Relaxed surfaces of Ba2Pt3O8 (C2/m)

Miller indices refer to the conventional cell with roughly a = 12.3 Å, b = 6.4 Å, c = 5.4 Å, beta = 110.0°. A slab's termination, or an adsorbate's site, needn't be the most stable one. Unless it was free, the lattice is the bulk crystal's, which may come from another functional.

A (100) slab (4 Ba, 16 O and 6 Pt atoms), relaxed in r2SCAN:
26
Lattice="5.4424 0 0 0 6.3528 0 0 0 26.6265" pbc="T T F"
Ba 3.319 0 8.182
O 0.031 0 9.327
O 2.374 1.777 9.388
O 5.176 3.176 9.444
O 2.374 4.576 9.388
Pt 0.652 1.588 10.412
Pt 3.379 3.176 10.435
Pt 0.652 4.765 10.412
O 1.541 3.176 11.404
O 1.324 0 11.457
O 4.378 1.751 11.481
O 4.378 4.602 11.481
Ba 3.335 0 12.968
Ba 0.011 3.176 13.658
O 4.411 1.426 15.145
O 4.411 4.927 15.145
O 1.806 0 15.223
O 2.022 3.176 15.17
Pt 5.41 0 16.191
Pt 2.694 1.589 16.215
Pt 2.694 4.764 16.215
O 3.612 0 17.182
O 0.973 1.399 17.239
O 0.973 4.953 17.239
O 3.316 3.176 17.3
Ba 0.028 3.176 18.444

A (110) slab (4 Ba, 16 O and 6 Pt atoms), relaxed in r2SCAN:
26
Lattice="5.4424 0 0 -2.096 6.5894 0 0 0 25.9144" pbc="T T F"
O 1.072 3.679 8.305
Ba 3.456 2.564 8.661
O 2.288 6.478 8.687
Pt 0.725 5.418 8.851
O -1.056 4.795 9.588
O 2.029 0.554 9.72
Pt -1.971 6.424 10.322
O 4.614 1.498 10.958
O 1.96 5.622 11.329
Pt 2.892 0.667 11.664
Ba 0.134 3.743 11.816
O -0.888 6.276 11.984
O 2.11 2.385 12.289
O 3.332 0.678 13.625
O 4.235 3.375 13.93
Ba 3.212 5.909 14.099
Pt 2.55 2.395 14.251
O 1.386 4.03 14.585
O 0.829 1.564 14.956
Pt -0.125 3.227 15.592
O 3.413 2.508 16.195
O -1.04 4.857 16.327
Pt 2.621 4.233 17.064
O 1.058 3.173 17.227
Ba 1.987 0.498 17.253
O 2.275 5.973 17.61
